Relaxed structures: MgS0.0625Se0.9375/Cd0.8125Mg0.1875S on InP(001)

Each layer is strained to the substrate's lattice, and an alloy is one quasirandom cell.

A superlattice of the two layers (Cd19Mg29S26Se22), relaxed in r2SCAN:
96
Lattice="8.3226 0 0 0 8.3226 0 0 0 35.0465" pbc="T T T"
Mg 4.166 4.177 0.761
Mg 8.319 4.175 0.758
Mg 0.054 8.308 0.798
Mg 4.11 8.309 0.818
Se 2.079 4.173 2.234
Se 6.245 4.164 2.248
S 2.076 8.312 2.218
Se 6.249 8.319 2.235
Mg 2.08 2.016 3.642
Mg 6.245 2.076 3.721
Mg 6.245 6.246 3.728
Mg 2.08 6.307 3.663
Se 0.022 2.071 5.183
Se 4.141 2.071 5.18
Se 0.018 6.251 5.193
Se 4.145 6.252 5.19
Mg 0.002 0.003 6.692
Mg 4.161 0.002 6.69
Mg 0.009 4.159 6.678
Mg 4.154 4.159 6.676
Se 2.082 0.001 8.184
Se 6.243 0 8.183
Se 2.081 4.161 8.184
Se 6.243 4.16 8.182
Mg 2.08 2.08 9.675
Mg 6.244 2.073 9.687
Mg 2.08 6.243 9.676
Mg 6.244 6.249 9.687
Se 0.009 2.062 11.181
Se 4.153 2.065 11.174
Se 0.009 6.26 11.184
Se 4.153 6.258 11.177
Mg 0.005 4.16 12.645
Mg 4.156 4.16 12.641
Mg 0.064 0.002 12.715
Mg 4.097 0.002 12.699
S 2.089 0.006 14.14
Se 6.233 0.003 14.129
Se 2.082 4.155 14.138
Se 6.241 4.158 14.123
Mg 2.095 2.019 15.577
Mg 6.227 2.082 15.622
Mg 6.226 6.241 15.61
Mg 2.095 6.303 15.556
Se 0.012 6.26 17.039
Se 0.007 2.066 17.065
Se 4.152 2.132 17.109
Se 4.146 6.186 17.084
Cd 4.178 8.31 18.649
Mg 4.161 4.17 18.664
Cd 8.314 4.174 18.655
Cd 8.306 8.314 18.693
S 2.137 4.165 20.043
S 6.179 4.231 20.077
S 2.094 8.319 20.12
S 6.227 8.264 20.173
Cd 2.101 2.103 21.539
Cd 6.219 2.113 21.518
Mg 6.224 6.222 21.535
Cd 2.105 6.22 21.556
S 8.262 6.234 22.909
S 4.164 2.144 23.029
S 8.317 2.089 22.961
S 4.229 6.174 22.977
Mg 4.165 4.172 24.403
Cd 8.315 4.177 24.415
Cd 4.169 8.306 24.385
Cd 8.316 8.308 24.399
S 2.141 4.167 25.792
S 6.176 4.161 25.803
S 2.087 8.319 25.858
S 6.236 8.321 25.872
Cd 2.104 2.104 27.303
Cd 6.22 2.103 27.302
Cd 2.104 6.221 27.304
Cd 6.218 6.218 27.302
S 8.318 2.096 28.744
S 8.32 6.228 28.732
S 4.167 2.146 28.816
S 4.163 6.172 28.807
Mg 4.177 4.164 30.219
Cd 8.298 4.168 30.23
Cd 4.178 8.316 30.188
Cd 8.306 8.318 30.184
S 2.139 4.163 31.584
S 2.078 8.321 31.624
S 6.177 4.223 31.662
S 6.245 8.266 31.682
Cd 2.088 2.092 33.061
Cd 6.234 2.083 33.073
Cd 2.089 6.23 33.075
Mg 6.237 6.246 33.077
S 0.009 2.075 34.532
S 8.271 6.248 34.474
S 4.217 6.258 34.493
S 4.152 2.067 34.553
